Relaxed structures: Fm-3m DyH2(111) on R-3m Y2C(0001)

1 cell of DyH2(111) on 1 of Y2C(0001), with [01-1] along [1-210]; the film is strained by −1.2% and −1.2% in the plane and +0.5% along its normal. The learned potential PET-MAD placed the film on the substrate, for up to three pairs of terminations. DFT then relaxed up to 6 Å on each side of the interface, with the rest of the substrate held and the rest of the film rigid, and the same atoms of each slab alone.

The interface (2 C, 4 Dy, 8 H and 4 Y atoms), relaxed in r2SCAN+rVV10:
18
Lattice="3.6102 0 0 -1.8051 3.1265 0 0 0 35.84" pbc="T T F"
Y 0.017 2.097 6.982
C 1.819 1.056 8.276
Y 0.02 0.013 9.661
Y 1.802 1.034 13.072
C 1.798 3.119 14.428
Y -0.004 2.076 15.77
H -0.012 2.083 18.08
Dy 3.594 0.001 18.873
H 1.789 1.043 19.66
H 1.801 3.123 21.078
Dy 1.8 1.039 21.887
H -0.007 2.083 22.641
H 1.803 1.038 24.103
Dy -0.001 2.079 24.867
H 1.803 3.122 25.662
H -0.003 2.075 27.144
Dy 1.806 3.121 27.854
H 1.8 1.041 28.803

The strained slab of Fm-3m DyH2(111) alone (4 Dy and 8 H atoms), relaxed in r2SCAN+rVV10:
12
Lattice="3.6102 0 0 -1.8051 3.1265 0 0 0 24" pbc="T T F"
H -0.014 2.087 6.642
Dy 3.598 0.002 7.608
H 1.792 1.045 8.251
H 3.597 0.003 9.751
Dy 1.792 1.045 10.51
H -0.011 2.086 11.291
H 1.787 1.049 12.738
Dy -0.017 2.09 13.502
H 3.592 0.007 14.297
H -0.019 2.086 15.779
Dy 3.595 0.006 16.489
H 1.784 1.052 17.438
